Relaxed structures from a DFT study of gaseous RhCl4; name: rhodium tetrachloride

They can include metastable forms and fragments. An ion may have rearranged or come apart. Learned potentials proposed many of the starting structures.

The neutral form of RhCl4 (4 Cl and 1 Rh atoms, doublet), relaxed in ωB97X-D3(BJ):
5
pbc="F F F"
Rh 0.226 0.006 -0.164
Cl 0.557 -2.021 -0.946
Cl 1 2.063 -0.191
Cl 0.069 -0.369 1.956
Cl -1.853 0.321 -0.656

The cation of RhCl4 (4 Cl and 1 Rh atoms, charge +1, singlet), relaxed in ωB97X-D3(BJ):
5
pbc="F F F"
Rh 0 0 0
Cl 0.971 -1.603 -0.983
Cl 1.085 1.789 -0.321
Cl -0.096 -0.394 2.078
Cl -1.959 0.209 -0.774

The anion of RhCl4 (4 Cl and 1 Rh atoms, charge -1, triplet), relaxed in ωB97X-D3(BJ):
5
pbc="F F F"
Rh -0.001 0 0.001
Cl 0.5 1.388 1.717
Cl -0.402 1.703 -1.435
Cl -0.722 -1.663 1.357
Cl 0.625 -1.428 -1.639
